Relaxed structures: Fm-3m ScAs(100) on P42/mnm TiO2(100)

7 cells of ScAs(100) on 8 of TiO2(100), with [001] along [01-1]; the film is strained by +4.8% and −1.1% in the plane and −0.5% along its normal. The learned potential PET-MAD placed the film on the substrate, for up to three pairs of terminations. DFT then relaxed up to 6 Å on each side of the interface, with the rest of the substrate held and the rest of the film rigid, and the same atoms of each slab alone.

The interface (35 As, 128 O, 35 Sc and 64 Ti atoms), relaxed in r2SCAN+rVV10:
262
Lattice="2.9574 4.5875 0 -17.7445 9.175 0 0 0 44.8" pbc="T T F"
O -2.959 1.715 6.92
O -0.002 1.715 6.92
O -11.831 6.302 6.92
O -8.874 6.302 6.92
O -5.917 6.302 6.92
O -2.959 6.302 6.92
O -14.789 10.89 6.92
O -11.831 10.89 6.92
Ti -1.482 2.211 7.895
Ti -10.354 6.798 7.895
Ti -7.397 6.799 7.895
Ti -4.44 6.799 7.895
Ti -1.482 6.799 7.895
Ti -16.269 11.386 7.895
Ti -13.312 11.386 7.895
Ti -10.354 11.386 7.895
O -5.912 3.413 8.677
O -2.955 3.413 8.677
O 0.003 3.413 8.677
O -14.784 8 8.677
O -11.827 8 8.677
O -8.87 8 8.677
O -5.912 8 8.677
O -14.784 12.588 8.677
O -1.478 1.005 9.264
O -10.35 5.592 9.264
O -7.393 5.592 9.264
O -4.435 5.592 9.264
O -1.478 5.592 9.264
O -16.265 10.18 9.264
O -13.307 10.18 9.264
O -10.35 10.18 9.264
Ti -5.925 4.555 10.137
Ti -2.967 4.555 10.137
Ti -0.01 4.555 10.137
Ti -14.797 9.142 10.137
Ti -11.839 9.142 10.137
Ti -8.882 9.142 10.137
Ti -5.925 9.142 10.137
Ti -14.797 13.73 10.137
O -4.437 3.74 11.032
O -1.479 3.74 11.032
O 1.478 3.74 11.032
O -13.309 8.327 11.032
O -10.352 8.327 11.032
O -7.394 8.327 11.032
O -4.437 8.327 11.032
O -13.309 12.915 11.032
O 0 1.45 11.546
O -8.872 6.037 11.546
O -5.914 6.037 11.546
O -2.957 6.037 11.546
O 0 6.037 11.546
O -14.787 10.625 11.546
O -11.829 10.625 11.546
O -8.872 10.625 11.546
Ti -4.436 2.294 12.45
Ti -1.479 2.294 12.45
Ti 1.479 2.294 12.45
Ti -13.308 6.881 12.45
Ti -10.351 6.881 12.45
Ti -7.394 6.881 12.45
Ti -4.436 6.881 12.45
Ti -13.308 11.469 12.45
O -5.915 3.192 13.348
O -2.957 3.192 13.348
O 0 3.192 13.348
O -14.787 7.779 13.348
O -11.83 7.779 13.348
O -8.872 7.779 13.348
O -5.915 7.779 13.348
O -14.787 12.367 13.348
O -1.479 0.898 13.846
O -10.351 5.485 13.846
O -7.394 5.485 13.846
O -4.436 5.485 13.846
O -1.479 5.485 13.846
O -16.266 10.073 13.846
O -13.308 10.073 13.846
O -10.351 10.073 13.846
Ti 0 0 14.744
Ti -8.872 4.588 14.744
Ti -5.915 4.588 14.744
Ti -2.957 4.588 14.744
Ti 0 4.588 14.744
Ti -14.787 9.175 14.744
Ti -11.83 9.175 14.744
Ti -8.872 9.175 14.744
O -4.436 3.689 15.642
O -1.479 3.69 15.642
O 1.479 3.69 15.642
O -13.308 8.277 15.642
O -10.351 8.277 15.642
O -7.393 8.277 15.642
O -4.436 8.277 15.642
O -13.308 12.865 15.642
O 0 1.396 16.14
O -8.872 5.983 16.14
O -5.915 5.983 16.14
O -2.957 5.983 16.14
O 0 5.983 16.14
O -14.787 10.571 16.14
O -11.83 10.571 16.14
O -8.872 10.571 16.14
Ti -4.436 2.294 17.038
Ti -1.479 2.294 17.038
Ti 1.479 2.294 17.038
Ti -13.308 6.881 17.038
Ti -10.351 6.881 17.038
Ti -7.394 6.881 17.038
Ti -4.436 6.881 17.038
Ti -13.308 11.469 17.038
O -5.915 3.192 17.936
O -2.957 3.192 17.936
O 0 3.192 17.936
O -14.787 7.779 17.936
O -11.83 7.779 17.936
O -8.872 7.779 17.936
O -5.915 7.779 17.936
O -14.787 12.367 17.936
O -1.479 0.898 18.434
O -10.351 5.485 18.434
O -7.394 5.485 18.434
O -4.436 5.485 18.434
O -1.479 5.485 18.434
O -16.266 10.073 18.434
O -13.308 10.073 18.434
O -10.351 10.073 18.434
Ti 0 0 19.332
Ti -8.872 4.588 19.332
Ti -5.915 4.588 19.332
Ti -2.957 4.588 19.332
Ti 0 4.588 19.332
Ti -14.787 9.175 19.332
Ti -11.83 9.175 19.332
Ti -8.872 9.175 19.332
O -4.442 3.682 20.224
O 1.479 3.705 20.25
O -13.3 8.285 20.209
O -13.316 12.869 20.203
O -1.473 3.671 20.252
O -10.341 8.346 20.267
O -7.378 8.346 20.284
O -4.466 8.307 20.274
O -8.888 6.119 20.664
O -11.848 10.577 20.737
O -8.852 10.613 20.726
O 0.007 1.392 20.802
O -2.966 5.949 20.811
O 0.001 5.933 20.82
O -5.892 6.029 20.781
O -14.812 10.567 20.791
Ti -10.383 11.425 21.547
Ti -10.341 6.881 21.58
Ti -7.376 6.9 21.61
Ti -4.383 6.902 21.618
Ti -13.382 11.51 21.582
Ti -1.446 2.269 21.664
Ti 1.448 2.372 21.683
Ti -1.451 6.756 21.725
O -5.934 3.288 22.42
O -14.771 7.906 22.377
O -2.964 3.239 22.488
O -11.832 7.864 22.494
O -14.748 12.498 22.542
O -0.023 3.257 22.602
O -8.868 7.866 22.649
O -7.531 5.466 22.761
O -5.944 7.775 22.776
O -10.312 5.606 23.003
O -16.289 10.279 23.149
O -13.261 10.313 23.092
O -10.337 10.251 23.058
O -4.337 5.687 23.228
O -1.492 0.984 23.286
O -1.459 5.545 23.268
Ti -14.786 9.186 23.643
Ti -5.828 4.67 23.676
Ti -11.927 9.117 23.789
Ti -8.856 4.654 23.879
Ti -8.942 9.204 23.878
Ti -3.016 4.315 23.979
Ti -17.704 9.155 24.026
Ti 0.006 4.478 24.098
O -4.623 3.587 24.55
O -1.588 3.474 24.815
O -16.009 8.454 24.824
O -13.39 8.476 24.762
O 1.624 3.608 24.86
O -10.494 8.685 24.933
O -7.097 4.942 24.999
O -7.431 8.975 25.027
Sc -14.756 8.241 26.574
As 0.405 1.038 26.792
Sc -1.715 2.887 26.827
As -0.214 5.189 26.832
Sc 2.02 3.219 26.859
As -13.419 10.647 26.897
Sc -6.631 5.597 26.957
As -12.505 6.546 26.968
As -5.064 7.806 27.046
Sc -11.011 8.84 26.973
As -3.998 4.414 27.057
Sc -2.571 6.672 27.083
As -8.848 7.12 27.075
Sc -7.362 9.438 27.051
Sc 0.566 0.881 29.562
As -1.715 2.589 29.645
As 2.02 3.189 29.626
Sc -0.235 4.873 29.63
As -14.895 8.38 29.58
Sc -13.403 10.665 29.593
Sc -4.046 4.205 29.716
As -6.45 5.698 29.715
As -2.557 6.501 29.713
Sc -12.603 6.695 29.65
Sc -8.791 7.305 29.711
Sc -4.997 8.025 29.704
As -11.111 8.983 29.7
As -7.323 9.6 29.75
As 0.547 0.854 32.387
Sc -1.776 2.492 32.387
Sc 2.026 3.147 32.387
As -4.1 4.13 32.387
As -0.297 4.786 32.387
Sc -6.424 5.769 32.387
Sc -2.621 6.424 32.387
As -12.55 6.752 32.387
As -8.747 7.407 32.387
As -4.945 8.062 32.387
Sc -14.873 8.39 32.387
Sc -11.071 9.046 32.387
Sc -7.269 9.701 32.387
As -13.395 10.684 32.387
Sc 0.55 0.854 35.111
As -1.777 2.493 35.086
As 2.026 3.149 35.086
Sc -4.098 4.131 35.111
Sc -0.295 4.786 35.111
As -6.424 5.77 35.086
As -2.622 6.425 35.086
Sc -12.547 6.752 35.111
Sc -8.745 7.408 35.111
Sc -4.943 8.063 35.111
As -14.874 8.391 35.086
As -11.071 9.047 35.086
As -7.269 9.702 35.086
Sc -13.392 10.684 35.111
Sc -1.776 2.497 37.707
Sc 2.026 3.152 37.707
Sc -6.423 5.774 37.707
Sc -2.621 6.429 37.707
Sc -14.873 8.395 37.707
Sc -11.071 9.05 37.707
Sc -7.269 9.706 37.707
As 0.552 0.855 37.885
As -4.096 4.132 37.885
As -0.293 4.787 37.885
As -12.545 6.753 37.885
As -8.743 7.409 37.885
As -4.941 8.064 37.885
As -13.39 10.685 37.885

The strained slab of Fm-3m ScAs(100) alone (35 As and 35 Sc atoms), relaxed in r2SCAN+rVV10:
70
Lattice="2.9574 4.5875 0 -17.7445 9.175 0 0 0 24" pbc="T T F"
As 0.541 0.858 6.504
As -4.106 4.135 6.502
As -0.302 4.79 6.501
As -12.557 6.757 6.502
As -8.754 7.411 6.503
As -4.951 8.068 6.502
As -13.402 10.69 6.501
Sc -1.788 2.503 6.68
Sc 2.018 3.154 6.679
Sc -6.434 5.778 6.681
Sc -2.63 6.432 6.681
Sc -14.884 8.399 6.68
Sc -11.082 9.056 6.68
Sc -7.28 9.708 6.681
Sc 0.538 0.858 9.275
As -1.785 2.497 9.302
As 2.016 3.152 9.302
Sc -4.11 4.132 9.274
Sc -0.306 4.789 9.273
As -6.433 5.773 9.302
As -2.631 6.428 9.302
Sc -12.56 6.756 9.273
Sc -8.759 7.411 9.274
Sc -4.953 8.067 9.273
As -14.883 8.395 9.303
As -11.081 9.051 9.302
As -7.279 9.706 9.302
Sc -13.406 10.687 9.273
As 0.538 0.857 12.001
Sc -1.785 2.496 12.001
Sc 2.017 3.151 12.001
As -4.109 4.134 12.001
As -0.307 4.789 12.001
Sc -6.433 5.772 12.001
Sc -2.63 6.428 12.001
As -12.559 6.755 12.001
As -8.756 7.411 12.001
As -4.954 8.066 12.001
Sc -14.882 8.394 12.001
Sc -11.08 9.049 12.001
Sc -7.278 9.704 12.001
As -13.404 10.688 12.001
Sc 0.541 0.858 14.725
As -1.786 2.497 14.699
As 2.017 3.152 14.699
Sc -4.107 4.134 14.725
Sc -0.304 4.79 14.725
As -6.433 5.774 14.699
As -2.631 6.429 14.699
Sc -12.556 6.756 14.725
Sc -8.754 7.411 14.725
Sc -4.952 8.066 14.725
As -14.883 8.395 14.699
As -11.081 9.05 14.699
As -7.278 9.706 14.699
Sc -13.401 10.688 14.725
Sc -1.785 2.501 17.321
Sc 2.017 3.156 17.321
Sc -6.433 5.778 17.321
Sc -2.63 6.433 17.321
Sc -14.882 8.399 17.321
Sc -11.08 9.054 17.321
Sc -7.278 9.71 17.321
As 0.543 0.859 17.499
As -4.105 4.136 17.499
As -0.302 4.791 17.499
As -12.555 6.757 17.499
As -8.752 7.412 17.499
As -4.95 8.068 17.499
As -13.399 10.689 17.499
